Relaxed crystal structures

TbInSb2 (P63/mmc), relaxed in r2SCAN+rVV10:
{"group": "P6_3/mmc", "cell": {"a": 4.451, "c": 13.784}, "sites": [["Tb", "2a", 0, 0, 0], ["In", "2b", 0, 0, 0.25], ["Sb", "4f", "1/3", "2/3", 0.1225]]}

TbInSb2 (P21/m), relaxed in r2SCAN+rVV10:
{"group": "P2_1/m", "cell": {"a": 4.465, "b": 4.23, "c": 11.601, "beta": 100.43}, "sites": [["Tb", "2e", 0.8485, 0.25, 0.2106], ["In", "2e", 0.214, 0.25, 0.4764], ["Sb", "2e", 0.2504, 0.25, 0.002], ["Sb", "2e", 0.6107, 0.25, 0.7032]]}

TbInSb2 (P3m1), relaxed in r2SCAN+rVV10:
{"group": "P3m1", "cell": {"a": 4.504, "c": 7.478}, "sites": [["Sb", "1a", 0, 0, 0], ["Tb", "1c", "2/3", "1/3", 0.2005], ["Sb", "1b", "1/3", "2/3", 0.4655], ["In", "1a", 0, 0, 0.6351]]}

TbInSb2 (P4/mmm), relaxed in r2SCAN+rVV10:
{"group": "P4/mmm", "cell": {"a": 4.325, "c": 6.284}, "sites": [["Tb", "1a", 0, 0, 0], ["Sb", "1c", 0.5, 0.5, 0], ["In", "1d", 0.5, 0.5, 0.5], ["Sb", "1b", 0, 0, 0.5]]}

TbInSb2 (P3m1), relaxed in r2SCAN+rVV10:
{"group": "P3m1", "cell": {"a": 4.493, "c": 146.442}, "sites": [["Sb", "1a", 0, 0, 0.0002], ["Tb", "1b", "1/3", "2/3", 0.0115], ["Sb", "1c", "2/3", "1/3", 0.0237], ["Tb", "1a", 0, 0, 0.0356], ["Sb", "1b", "1/3", "2/3", 0.0475], ["Tb", "1c", "2/3", "1/3", 0.0594], ["Sb", "1a", 0, 0, 0.0712], ["Tb", "1b", "1/3", "2/3", 0.0831], ["Sb", "1c", "2/3", "1/3", 0.095], ["Tb", "1a", 0, 0, 0.1069], ["Sb", "1b", "1/3", "2/3", 0.1188], ["Tb", "1c", "2/3", "1/3", 0.1307], ["Sb", "1a", 0, 0, 0.1425], ["Tb", "1b", "1/3", "2/3", 0.1544], ["Sb", "1c", "2/3", "1/3", 0.1663], ["Tb", "1a", 0, 0, 0.1782], ["Sb", "1b", "1/3", "2/3", 0.1901], ["Tb", "1c", "2/3", "1/3", 0.2019], ["Sb", "1a", 0, 0, 0.2138], ["Tb", "1b", "1/3", "2/3", 0.2257], ["Sb", "1c", "2/3", "1/3", 0.2376], ["Tb", "1a", 0, 0, 0.2494], ["Sb", "1b", "1/3", "2/3", 0.2613], ["Tb", "1c", "2/3", "1/3", 0.2732], ["Sb", "1a", 0, 0, 0.2851], ["Tb", "1b", "1/3", "2/3", 0.297], ["Sb", "1c", "2/3", "1/3", 0.3089], ["Tb", "1a", 0, 0, 0.3207], ["Sb", "1b", "1/3", "2/3", 0.3326], ["Tb", "1c", "2/3", "1/3", 0.3445], ["Sb", "1a", 0, 0, 0.3564], ["Tb", "1b", "1/3", "2/3", 0.3683], ["Sb", "1c", "2/3", "1/3", 0.3802], ["Tb", "1a", 0, 0, 0.392], ["Sb", "1b", "1/3", "2/3", 0.4039], ["Tb", "1c", "2/3", "1/3", 0.4157], ["Sb", "1a", 0, 0, 0.4277], ["Tb", "1b", "1/3", "2/3", 0.4391], ["Sb", "1c", "2/3", "1/3", 0.4514], ["Tb", "1a", 0, 0, 0.4624], ["Sb", "1b", "1/3", "2/3", 0.4759], ["In", "1c", "2/3", "1/3", 0.4845], ["Sb", "1c", "2/3", "1/3", 0.5038], ["In", "1a", 0, 0, 0.5108], ["Sb", "1a", 0, 0, 0.53], ["In", "1b", "1/3", "2/3", 0.537], ["Sb", "1b", "1/3", "2/3", 0.5561], ["In", "1c", "2/3", "1/3", 0.5631], ["Sb", "1c", "2/3", "1/3", 0.5823], ["In", "1a", 0, 0, 0.5892], ["Sb", "1a", 0, 0, 0.6084], ["In", "1b", "1/3", "2/3", 0.6153], ["Sb", "1b", "1/3", "2/3", 0.6345], ["In", "1c", "2/3", "1/3", 0.6415], ["Sb", "1c", "2/3", "1/3", 0.6607], ["In", "1a", 0, 0, 0.6676], ["Sb", "1a", 0, 0, 0.6868], ["In", "1b", "1/3", "2/3", 0.6937], ["Sb", "1b", "1/3", "2/3", 0.7129], ["In", "1c", "2/3", "1/3", 0.7198], ["Sb", "1c", "2/3", "1/3", 0.739], ["In", "1a", 0, 0, 0.7459], ["Sb", "1a", 0, 0, 0.7651], ["In", "1b", "1/3", "2/3", 0.7721], ["Sb", "1b", "1/3", "2/3", 0.7913], ["In", "1c", "2/3", "1/3", 0.7982], ["Sb", "1c", "2/3", "1/3", 0.8174], ["In", "1a", 0, 0, 0.8243], ["Sb", "1a", 0, 0, 0.8435], ["In", "1b", "1/3", "2/3", 0.8504], ["Sb", "1b", "1/3", "2/3", 0.8696], ["In", "1c", "2/3", "1/3", 0.8766], ["Sb", "1c", "2/3", "1/3", 0.8957], ["In", "1a", 0, 0, 0.9027], ["Sb", "1a", 0, 0, 0.9219], ["In", "1b", "1/3", "2/3", 0.9289], ["Sb", "1b", "1/3", "2/3", 0.948], ["In", "1c", "2/3", "1/3", 0.9551], ["Sb", "1c", "2/3", "1/3", 0.9742], ["In", "1a", 0, 0, 0.9814]]}

TbSb2 (P4/nmm), relaxed in r2SCAN+rVV10:
{"group": "P4/nmm", "origin": 2, "cell": {"a": 4.207, "c": 9.265}, "sites": [["Sb", "2a", 0.75, 0.25, 0], ["Tb", "2c", 0.25, 0.25, 0.2691], ["Sb", "2c", 0.25, 0.25, 0.615]]}
